Relaxed crystal structures

ZrWO5 (P4/nmm), relaxed in r2SCAN+rVV10:
{"group": "P4/nmm", "origin": 2, "cell": {"a": 7.036, "c": 3.966}, "sites": [["Zr", "2a", 0.75, 0.25, 0], ["W", "2c", 0.25, 0.25, 0.3418], ["O", "2c", 0.25, 0.25, 0.7839], ["O", "8i", 0.25, 0.5167, 0.2722]]}

ZrWO5 (P21/c), relaxed in r2SCAN+rVV10:
{"group": "P2_1/n", "cell": {"a": 13.074, "b": 4.85, "c": 5.532, "beta": 104.73}, "sites": [["W", "4e", 0.1386, 0.2782, 0.2683], ["Zr", "4e", 0.1406, 0.7993, 0.7671], ["O", "4e", 0.016, 0.097, 0.2557], ["O", "4e", 0.1075, 0.4465, 0.9733], ["O", "4e", 0.1097, 0.5686, 0.4551], ["O", "4e", 0.2088, 0.1091, 0.614], ["O", "4e", 0.2068, 0.965, 0.1422]]}

ZrWO5 (Pbcm), relaxed in r2SCAN+rVV10:
{"group": "Pbcm", "cell": {"a": 3.92, "b": 12.384, "c": 7.319}, "sites": [["Zr", "4d", -0.0035, 0.0215, 0.25], ["W", "4c", 0.085, 0.25, 0], ["O", "4d", 0.499, 0.0464, 0.25], ["O", "4c", 0.5283, 0.25, 0], ["O", "4d", 1.0133, 0.2107, 0.25], ["O", "8e", 1.0112, 0.103, 0.9494]]}

ZrWO5 (P-1), relaxed in r2SCAN+rVV10:
{"group": "P-1", "cell": {"a": 18.83, "b": 5.105, "c": 5.379, "alpha": 90.68, "beta": 98.79, "gamma": 96.1}, "sites": [["W", "2i", 0.092, 0.2301, 0.2797], ["W", "2i", 0.1026, 0.7337, 0.7972], ["W", "2i", 0.2859, 0.4151, 0.2794], ["Zr", "2i", 0.2901, 0.9426, 0.7746], ["Zr", "2i", 0.4383, 0.5061, 0.7039], ["Zr", "2i", 0.4367, 0.9414, 0.2052], ["O", "2i", 0.0012, 0.3493, 0.2586], ["O", "2i", 0.0745, 0.0562, -0.0157], ["O", "2i", 0.0774, -0.0376, 0.4767], ["O", "2i", 0.1178, 0.5705, 0.0886], ["O", "2i", 0.1204, 0.4816, 0.5885], ["O", "2i", 0.1996, 0.2142, 0.3129], ["O", "2i", 0.187, 0.9518, 0.8216], ["O", "2i", 0.2671, 0.5511, -0.0187], ["O", "2i", 0.2662, 0.6899, 0.4656], ["O", "2i", 0.3385, 0.2642, 0.6185], ["O", "2i", 0.3355, 0.1132, 0.1397], ["O", "2i", 0.3877, 0.7932, 0.8399], ["O", "2i", 0.3876, 0.6043, 0.3297], ["O", "2i", 0.4836, 0.2487, 0.97], ["O", "2i", 0.4864, 0.2365, 0.4714]]}

ZrWO5 (P-1), relaxed in r2SCAN+rVV10:
{"group": "P-1", "cell": {"a": 30.899, "b": 5.153, "c": 5.36, "alpha": 90.47, "beta": 87.57, "gamma": 93.8}, "sites": [["W", "2i", 0.0554, 0.3289, 0.2119], ["W", "2i", 0.062, 0.8326, 0.7229], ["W", "2i", 0.1727, 0.2625, 0.1556], ["W", "2i", 0.1791, 0.7639, 0.6661], ["W", "2i", 0.2891, 0.4194, 0.0245], ["Zr", "2i", 0.2918, 0.9469, 0.5152], ["Zr", "2i", 0.3806, 0.4875, 0.3439], ["Zr", "2i", 0.3796, 0.9173, 0.8463], ["Zr", "2i", 0.4544, 0.4449, 0.8439], ["Zr", "2i", 0.4546, 0.0207, 0.3442], ["O", "2i", 0.0003, 0.1581, 0.2487], ["O", "2i", 0.0698, 0.0966, 0.5135], ["O", "2i", 0.0703, 0.0001, 0.0116], ["O", "2i", 0.0469, 0.5867, 0.4268], ["O", "2i", 0.0476, 0.4909, 0.9276], ["O", "2i", 0.1178, 0.3903, 0.1954], ["O", "2i", 0.1168, 0.7023, 0.6835], ["O", "2i", 0.1625, 0.091, 0.8731], ["O", "2i", 0.1642, -0.0001, 0.3649], ["O", "2i", 0.1879, 0.5978, 0.9481], ["O", "2i", 0.1893, 0.5114, 0.4454], ["O", "2i", 0.2374, 0.2323, 0.1173], ["O", "2i", 0.2299, 0.9659, 0.6344], ["O", "2i", 0.2781, 0.5565, 0.7372], ["O", "2i", 0.2774, 0.6952, 0.2224], ["O", "2i", 0.3207, 0.2608, 0.3273], ["O", "2i", 0.3189, 0.1072, 0.8489], ["O", "2i", 0.3502, 0.7828, 0.5108], ["O", "2i", 0.3502, 0.5892, 0.0029], ["O", "2i", 0.4085, 0.2237, 0.5823], ["O", "2i", 0.4092, 0.2029, 0.0817], ["O", "2i", 0.4267, 0.7189, 0.6144], ["O", "2i", 0.4259, 0.724, 0.1142], ["O", "2i", 0.4887, 0.3224, 0.1633], ["O", "2i", 0.4887, 0.1695, 0.6631]]}

ZrWO5 (Cc), relaxed in r2SCAN+rVV10:
{"group": "Cc", "cell": {"a": 13.123, "b": 4.855, "c": 5.616, "beta": 107.53}, "sites": [["W", "4a", 0.134, 0.2438, 0.25], ["Zr", "4a", 0.8585, 0.253, 0.2652], ["O", "4a", 0.0037, 0.1079, 0.2516], ["O", "4a", 0.0941, 0.4465, 0.9788], ["O", "4a", 0.1865, 0.0598, 0.6333], ["O", "4a", 0.8799, 0.4077, 0.5937], ["O", "4a", 0.7693, 0.0857, 0.8926]]}

ZrWO5 (P-1), relaxed in r2SCAN+rVV10:
{"group": "P-1", "cell": {"a": 12.412, "b": 5.304, "c": 5.298, "alpha": 90.7, "beta": 97.63, "gamma": 87.4}, "sites": [["W", "2i", 0.1514, 0.2547, 0.3565], ["W", "2i", 0.141, 0.7629, 0.8515], ["Zr", "2i", 0.4078, 0.5636, 0.7075], ["Zr", "2i", 0.4069, 0.9571, 0.2228], ["O", "2i", -0.0035, 0.303, 0.3253], ["O", "2i", 0.1091, 0.0471, 0.0033], ["O", "2i", 0.1526, 0.9643, 0.5219], ["O", "2i", 0.1316, 0.5594, 0.11], ["O", "2i", 0.1978, 0.4463, 0.6329], ["O", "2i", 0.2794, 0.2155, 0.2282], ["O", "2i", 0.3001, 0.7883, 0.9089], ["O", "2i", 0.3302, 0.7279, 0.4135], ["O", "2i", 0.486, 0.2542, 1.0035], ["O", "2i", 0.4691, 0.2476, 0.4989]]}

ZrWO5 (Pnma), relaxed in r2SCAN+rVV10:
{"group": "Pnma", "cell": {"a": 12.56, "b": 5.847, "c": 7.372}, "sites": [["Zr", "4c", 0.0546, 0.25, 0.1459], ["W", "4c", 0.1543, 0.75, 0.4682], ["O", "4a", 0, 0, 0], ["O", "8d", 0.1251, 0.5021, 0.3411], ["O", "4c", 0.0762, 0.75, 0.6695], ["O", "4c", 0.292, 0.75, 0.526]]}

ZrWO5 (P-1), relaxed in r2SCAN+rVV10:
{"group": "P-1", "cell": {"a": 7.074, "b": 4.868, "c": 5.551, "alpha": 91.28, "beta": 104.02, "gamma": 66.47}, "sites": [["W", "2i", 0.2773, 0.1294, 0.2682], ["Zr", "2i", 0.282, 0.6451, 0.766], ["O", "2i", 0.0334, 0.0789, 0.256], ["O", "2i", 0.2203, 0.3282, 0.9779], ["O", "2i", 0.209, 0.4561, 0.4526], ["O", "2i", 0.417, 0.882, 0.6212], ["O", "2i", 0.4136, 0.7336, 0.1378]]}

ZrWO5 (C2/m), relaxed in r2SCAN+rVV10:
{"group": "C2/m", "cell": {"a": 7.726, "b": 7.79, "c": 6.901, "beta": 106.56}, "sites": [["Zr", "4i", 0.1774, 0, 0.2049], ["W", "4i", 0.3232, 0, 0.789], ["O", "4i", 0.1037, 0, 0.872], ["O", "4i", 0.2546, 0, 0.5171], ["O", "4i", 0.4209, 0, 0.1338], ["O", "8j", 0.1779, 0.2623, 0.1956]]}

ZrWO5 (P21/c), relaxed in r2SCAN+rVV10:
{"group": "P2_1/c", "cell": {"a": 7.489, "b": 5.329, "c": 11.185, "beta": 127.08}, "sites": [["Zr", "4e", 0.0806, 0.4732, 0.1893], ["W", "4e", 0.2529, 0.5464, 0.5371], ["O", "4e", 0.1618, 0.1081, 0.1373], ["O", "4e", 0.1675, 0.2231, 0.9024], ["O", "4e", 0.1779, 0.6322, 0.0661], ["O", "4e", 0.1802, 0.7344, 0.3595], ["O", "4e", 0.4562, 0.0397, 0.8424]]}

ZrWO5 (P21/c), relaxed in r2SCAN:
{"group": "P2_1/c", "cell": {"a": 7.528, "b": 5.34, "c": 11.235, "beta": 127.08}, "sites": [["Zr", "4e", 0.0812, 0.4736, 0.1894], ["W", "4e", 0.2532, 0.5457, 0.5372], ["O", "4e", 0.1645, 0.1103, 0.1374], ["O", "4e", 0.166, 0.2225, 0.9021], ["O", "4e", 0.1772, 0.6341, 0.0663], ["O", "4e", 0.1771, 0.7334, 0.3591], ["O", "4e", 0.4572, 0.0387, 0.844]]}
